Relaxed structures from a DFT study of the aqueous cleavage of the Ge-Sn bond of GeH2(OH)-SnH3 (a cluster model of GeSn) by HF2⁻; 3 further explicit waters

They can include metastable forms and fragments. Learned potentials proposed many of the starting structures.

The reactants' complex (2 F, 1 Ge, 13 H, 4 O and 1 Sn atoms, charge -1, singlet), relaxed in B3LYP-D4 in a continuum of water:
21
pbc="F F F"
O 0.044 -1.152 1.293
Ge 1.485 -0.12 1.761
Sn 0.791 2.396 2.006
F 1.241 0.061 -2.362
F -0.114 1.642 -1.424
O 0.433 -2.248 -1.224
O -2.256 -1.965 -1.691
O -1.932 0.257 -0.006
H -0.691 -0.609 0.911
H 2.547 -0.359 0.664
H 1.976 -0.761 3.077
H -0.898 2.594 1.809
H 1.218 2.961 3.572
H 1.608 3.368 0.854
H 0.569 0.859 -1.894
H 0.782 -1.446 -1.679
H 0.357 -1.96 -0.282
H -2.401 -1.734 -2.621
H -1.281 -2.133 -1.616
H -2.165 -0.473 -0.623
H -1.314 0.823 -0.525

The products' complex (2 F, 1 Ge, 13 H, 4 O and 1 Sn atoms, charge -1, singlet), relaxed in B3LYP-D4 in a continuum of water:
21
pbc="F F F"
O 0.758 -0.367 1.138
Ge -0.414 0.736 1.995
Sn -0.387 0.825 -2.422
F 0.749 2.277 1.61
F -1.512 -0.812 2.359
O 0.332 -2.537 -0.445
O 2.732 1.485 0.051
O -2.349 -2.501 0.424
H 1.497 0.136 0.739
H -0.179 0.944 3.493
H -1.522 1.365 1.15
H -1.669 0.147 -1.518
H 0.209 2.224 -1.639
H -0.956 1.255 -3.983
H 2.061 1.973 0.586
H 0.446 -2.21 -1.351
H 0.49 -1.739 0.123
H 2.45 1.617 -0.867
H 0.876 -0.319 -2.589
H -2.135 -1.874 1.15
H -1.476 -2.624 -0.007

An intermediate (2 F, 1 Ge, 13 H, 4 O and 1 Sn atoms, charge -1, singlet), relaxed in B3LYP-D4 in a continuum of water:
21
pbc="F F F"
O 1.538 0.007 -0.83
Ge 0.375 2.087 -0.931
Sn -1.844 0.803 -0.421
F -0.363 3.826 -1.051
F 1.559 -0.929 1.572
O 0.08 -2.16 -1.833
O -0.032 -2.819 0.832
O 0.591 1.062 2.939
H 1.578 -0.328 0.113
H 0.954 2.07 -2.354
H 1.368 2.417 0.193
H -1.688 -0.256 0.914
H -2.319 -0.122 -1.79
H -3.096 1.932 -0.084
H 0.57 -2.092 1.17
H -0.789 -1.812 -2.087
H 1.052 -0.702 -1.311
H -0.034 -2.459 -0.895
H -0.913 -2.581 1.159
H 0.956 0.297 2.413
H 0.456 1.76 2.282

An intermediate (2 F, 1 Ge, 13 H, 4 O and 1 Sn atoms, charge -1, singlet), relaxed in B3LYP-D4 in a continuum of water:
21
pbc="F F F"
O 0.424 -1.97 0.906
Ge -1.169 -1.825 1.712
Sn -2.11 1.29 -0.662
F 2.128 -0.067 1.759
F -1.003 -2.898 3.147
O 0.129 -1.372 -1.802
O 2.067 0.519 -2.14
O 1.662 1.683 0.221
H 1.075 -1.314 1.251
H -1.395 -0.434 2.297
H -2.204 -2.509 0.829
H -0.91 2.22 0.332
H -2.61 2.791 -1.522
H -3.371 1.52 0.6
H 1.822 1.067 -2.901
H 0.297 -1.662 -0.875
H 1.374 -0.192 -2.096
H 1.814 1.306 -0.697
H -0.639 -0.77 -1.702
H 0.699 1.892 0.261
H 1.919 0.724 1.081

An intermediate (2 F, 1 Ge, 13 H, 4 O and 1 Sn atoms, charge -1, singlet), relaxed in B3LYP-D4 in a continuum of water:
21
pbc="F F F"
O 1.313 0.333 -2.065
Ge 0.979 -1.432 -1.712
Sn 0.826 0.148 2.679
F 2.79 -1.694 -1.215
F -0.914 -1.033 -2.289
O -0.103 2.047 -0.524
O -2.098 0.493 -0.739
O -2.411 -0.799 1.477
H 2.266 0.493 -1.964
H 0.438 -1.739 -0.317
H 1.067 -2.391 -2.899
H 0.969 1.79 1.924
H 2.399 -0.361 1.98
H 1.608 0.731 4.191
H -1.672 -0.175 -1.396
H -1.342 1.188 -0.576
H 0.279 1.993 0.379
H -2.252 -0.004 0.141
H 0.49 1.477 -1.084
H -3.081 -0.402 2.057
H -1.553 -0.662 1.951
